Relaxed structures from a DFT study of interstitial F in amorphous Ga-Zn oxide (Ga:Zn = 1:5)

They can include metastable forms and reference structures, such as a clean host or a free molecule. Learned potentials proposed many of the starting structures, and made any amorphous part.

A periodic cell (FGa12O78Zn60, charge -1), relaxed in r2SCAN:
151
Lattice="12.2873 0 0 0 12.2873 0 0 0 12.2873" pbc="T T T"
O 7.136 8.581 0.121
Zn 8.401 0.609 0.201
Zn 11.375 5.905 0.209
Zn 11.515 0.853 0.314
Zn 9.974 3.324 0.274
Zn 2.416 12.011 0.343
O 0.992 6.272 0.41
O 9.762 7.07 0.427
O 4.978 10.973 0.52
Zn 3.826 9.569 0.683
O 3.683 1.121 0.999
O 1.705 3.415 1.039
O 4.171 6.058 1.011
O 12.253 8.893 1.077
O 8.588 2.328 1.173
Zn 8.718 5.579 1.187
Zn 2.433 5.189 1.252
O 10.668 11.636 1.349
Zn 9.285 10.316 1.351
O 7.712 11.496 1.415
O 10.616 4.704 1.57
Zn 1.434 7.688 1.607
Zn 5.537 4.787 1.753
Zn 10.694 7.995 1.876
Zn 7.218 8.045 2.012
O 2.978 8.634 2.013
Zn 12.182 10.599 1.997
Zn 4.732 12.128 2.015
Zn 12.26 3.446 2.104
O 7.122 5.998 2.082
O 1.667 11.429 2.07
O 11.858 1.579 2.234
Zn 2.89 2.378 2.229
O 9.024 8.827 2.614
Zn 4.232 7.208 2.696
O 5.583 8.592 2.794
O 4.366 3.528 2.938
Zn 10.478 0.35 3.078
O 5.962 0.903 3.083
Zn 8.573 2.6 3.146
O 2.419 6.185 3.081
Zn 2.445 10.073 3.248
Ga 7.399 12.017 3.214
Zn 0.87 0.484 3.307
O 11.134 7.013 3.516
O 4.046 11.158 3.649
O 0.324 4.446 3.723
Zn 10.607 5.11 3.661
O 8.784 0.739 3.771
O 7.026 3.575 3.773
O 11.8 11.37 3.803
Ga 5.592 2.495 3.933
O 2.272 1.63 3.983
Zn 0.718 6.419 4.021
O 10.086 3.337 4.117
Zn 3.543 4.92 4.112
Zn 7.026 5.512 4.05
Ga 5.258 9.794 4.121
O 5.122 6.043 4.318
Zn 9.477 7.96 4.327
O 6.923 10.596 4.306
O 1.453 9.057 4.496
O 8.631 6.265 4.761
Zn 1.151 3.105 4.861
Zn 3.417 0.307 4.958
Zn 0.342 10.387 5.247
O 4.55 8.879 5.546
O 4.881 1.95 5.601
Ga 10.493 2.632 5.728
O 2.721 4.08 5.662
O 0.757 6.701 5.91
Zn 5.013 7.022 5.99
O 1.092 12.161 6.023
Zn 2.248 8.315 6.088
O 9.05 8.777 6.149
Zn 7.611 10.209 6.067
O 10.299 0.799 6.259
O 12.204 2.893 6.333
O 4.144 11.604 6.522
O 8.842 2.901 6.629
Zn 8.307 6.72 6.614
Ga 3.754 2.936 6.736
O 7.46 12.098 6.687
Zn 2.083 5.527 6.778
Zn 5.657 0.451 6.893
O 11.521 10.463 6.876
Ga 11.795 0.02 6.98
Zn 11.591 6.367 7.03
O 3.342 6.935 7.107
Ga 8.663 1.077 7.151
O 6.481 6.6 7.224
Zn 4.565 9.794 7.289
Zn 2.349 11.596 7.379
Ga 10.194 9.381 7.477
O 2.059 9.616 7.537
O 2.637 1.808 7.627
O 9.806 5.779 7.586
O 6.594 9.469 7.613
O 4.296 4.105 8.03
Zn 0.76 2.425 8.054
Ga 9.128 4.044 8.071
F 0.745 5.489 8.238
O 11.254 8.03 8.179
Zn 5.908 5.023 8.327
Zn 0.544 9.151 8.622
O 11.982 0.764 8.67
O 5.512 0.993 8.738
Zn 6.144 7.85 8.802
O 9.425 10.36 8.836
O 10.549 3.287 8.883
O 7.583 4.312 8.937
Zn 7.498 10.424 8.912
O 8.509 1.198 8.971
Zn 3.23 7.318 9.03
O 4.428 8.892 9.092
Zn 3.65 1.124 9.252
O 2.599 11.764 9.316
Zn 10.316 6.778 9.387
Zn 3.076 3.976 9.572
O 1.214 3.321 9.736
Zn 10.344 1.6 9.812
Ga 6.928 0.771 9.854
Zn 3.1 9.983 9.943
O 5.879 6.293 10.016
O 8.579 7.37 9.951
Zn 0.797 12.1 9.993
Zn 11.775 4.054 10.121
O 1.564 8.211 10.057
O 12.03 10.4 10.177
O 3.059 5.795 10.292
Zn 7.698 5.622 10.371
Ga 10.226 10.835 10.464
O 7.129 11.301 10.489
O 11.576 5.917 10.557
O 3.473 2.392 10.696
Zn 1.233 6.387 10.692
O 9.942 0.24 11.176
O 6.734 1.491 11.534
Zn 1.594 2.488 11.524
O 11.348 2.632 11.526
Zn 4.713 5.72 11.453
Ga 8.711 8.154 11.598
Zn 0.701 9.326 11.555
O 0.972 0.636 11.721
O 8.577 4.627 11.766
O 9.634 9.711 11.768
O 2.44 10.223 11.752
Zn 4.811 2.111 12.023
Zn 7.301 3.247 12.134
Zn 6.671 10.464 12.183
O 5.523 3.951 12.28

A periodic cell (FGa12O78Zn60, charge -1), relaxed in HSE06:
151
Lattice="12.2873 0 0 0 12.2873 0 0 0 12.2873" pbc="T T T"
O 7.153 8.585 0.122
Zn 8.387 0.616 0.201
Zn 11.382 5.908 0.2
Zn 11.514 0.849 0.307
Zn 9.954 3.325 0.275
Zn 2.416 12.007 0.339
O 0.995 6.281 0.413
O 9.776 7.07 0.435
O 4.981 10.955 0.538
Zn 3.817 9.558 0.659
O 3.69 1.117 0.991
O 1.726 3.413 1.029
O 4.172 6.062 1.012
O 12.266 8.883 1.101
O 8.573 2.33 1.179
Zn 2.431 5.196 1.244
Zn 8.719 5.585 1.17
Zn 9.28 10.321 1.343
O 10.679 11.624 1.345
O 7.713 11.499 1.416
O 10.632 4.691 1.553
Zn 1.443 7.679 1.644
Zn 5.533 4.793 1.747
Zn 10.7 7.989 1.893
Zn 7.226 8.046 2.009
O 2.992 8.637 2.013
Zn 12.191 10.6 2.002
Zn 4.736 12.127 2.014
Zn 12.284 3.433 2.074
O 7.128 5.993 2.079
O 1.68 11.418 2.066
O 11.86 1.576 2.224
Zn 2.905 2.372 2.224
O 9.04 8.829 2.614
Zn 4.242 7.217 2.692
O 5.601 8.592 2.806
O 4.367 3.529 2.938
Zn 10.484 0.344 3.065
O 5.964 0.905 3.088
O 2.389 6.196 3.066
Zn 8.563 2.594 3.159
Zn 2.468 10.071 3.249
Ga 7.401 12.021 3.211
Zn 0.876 0.482 3.28
O 11.123 6.981 3.521
Zn 10.64 5.07 3.622
O 0.337 4.408 3.713
O 4.063 11.159 3.655
O 8.79 0.731 3.759
O 7.018 3.573 3.787
O 11.808 11.382 3.799
Ga 5.589 2.496 3.93
O 2.276 1.618 3.976
Zn 7.009 5.512 4.046
Zn 0.702 6.372 4.041
O 10.075 3.333 4.131
Zn 3.529 4.927 4.09
Ga 5.276 9.798 4.118
O 5.098 6.052 4.306
Zn 9.464 7.947 4.327
O 6.93 10.608 4.307
O 1.466 9.095 4.518
O 8.572 6.3 4.781
Zn 1.156 3.079 4.875
Zn 3.441 0.309 4.956
Zn 0.335 10.414 5.251
O 4.58 8.893 5.548
O 4.879 1.959 5.597
O 2.722 4.086 5.648
Ga 10.487 2.627 5.736
O 0.752 6.705 5.911
Zn 5.005 7.031 5.982
O 1.076 12.173 6.048
Zn 2.223 8.327 6.108
Zn 7.617 10.214 6.067
O 9.058 8.789 6.156
O 10.291 0.803 6.273
O 12.195 2.885 6.333
O 4.144 11.611 6.535
O 8.84 2.899 6.635
Zn 8.294 6.736 6.63
Ga 3.755 2.952 6.725
O 7.461 12.101 6.703
Zn 2.089 5.535 6.766
Zn 5.657 0.464 6.896
O 11.507 10.47 6.876
Ga 11.781 0.02 6.992
Zn 11.594 6.368 7.045
O 3.334 6.947 7.101
Ga 8.659 1.082 7.159
O 6.463 6.609 7.229
Zn 4.601 9.802 7.284
Zn 2.344 11.576 7.373
Ga 10.196 9.383 7.48
O 2.639 1.836 7.619
O 9.8 5.78 7.587
O 6.61 9.477 7.628
O 2.038 9.61 7.571
O 4.293 4.116 8.014
Zn 0.758 2.417 8.055
Ga 9.125 4.048 8.067
F 0.747 5.461 8.215
O 11.247 8.03 8.182
Zn 5.906 5.031 8.329
O 11.974 0.762 8.675
O 5.516 1.01 8.735
Zn 0.524 9.148 8.653
Zn 6.126 7.853 8.801
O 9.443 10.355 8.848
O 10.535 3.287 8.88
O 7.582 4.316 8.927
Zn 7.526 10.453 8.905
O 8.503 1.193 8.974
Zn 3.216 7.328 9.026
O 4.423 8.895 9.087
Zn 3.65 1.131 9.228
O 2.591 11.78 9.307
Zn 10.325 6.768 9.389
Zn 3.07 3.975 9.557
O 1.211 3.316 9.744
Zn 10.335 1.597 9.815
Ga 6.922 0.778 9.853
Zn 3.083 9.993 9.911
O 5.881 6.298 10.021
O 8.6 7.357 9.975
Zn 0.795 12.102 9.996
Zn 11.765 4.029 10.123
O 1.556 8.202 10.069
O 12.033 10.401 10.197
O 3.062 5.792 10.286
Zn 7.698 5.621 10.36
Ga 10.232 10.831 10.477
O 7.102 11.309 10.479
O 11.586 5.897 10.554
O 3.482 2.393 10.68
Zn 1.241 6.381 10.706
O 9.929 0.228 11.179
Zn 4.71 5.717 11.449
O 6.732 1.496 11.527
Zn 1.621 2.477 11.516
O 11.313 2.617 11.521
Ga 8.725 8.151 11.609
Zn 0.711 9.322 11.571
O 0.975 0.639 11.721
O 2.448 10.222 11.734
O 8.564 4.625 11.767
O 9.643 9.703 11.77
Zn 4.811 2.113 12.011
Zn 7.291 3.247 12.144
Zn 6.667 10.466 12.177
O 5.518 3.951 12.283
